Relaxed surfaces of Nb3Te2I6 (P3m1)

Miller indices refer to the conventional cell with roughly a = 7.5 Å, c = 6.9 Å. A slab's termination, or an adsorbate's site, needn't be the most stable one. Unless it was free, the lattice is the bulk crystal's, which may come from another functional.

A (0001) slab (12 I, 6 Nb and 4 Te atoms, net moment 2 μB), relaxed in r2SCAN+D4 with the first 8 atoms held:
22
Lattice="7.6573 0 0 -3.7678 6.6661 0 0 0 25.6738" pbc="T T F"
Te 0.022 4.455 10.856
I 5.718 1.132 11.213
I 1.943 1.129 11.278
I 3.862 4.419 11.278
Te 7.615 0.025 14.396
I -1.876 3.339 14.888
I 2.001 3.3 14.861
I 0.06 6.657 14.888
Te 7.582 0.044 7.371
I 3.794 0.014 7.89
I 1.973 3.317 7.86
I 5.744 3.356 7.89
Nb 0.049 1.863 9.424
Nb 2.292 5.707 9.424
Nb -2.249 5.78 9.458
Nb 0.079 1.85 16.427
Nb 2.318 5.687 16.427
Nb -2.214 5.759 16.46
Te 0.05 4.438 17.852
I 5.754 1.11 18.231
I 1.963 1.109 18.296
I 3.89 4.412 18.296
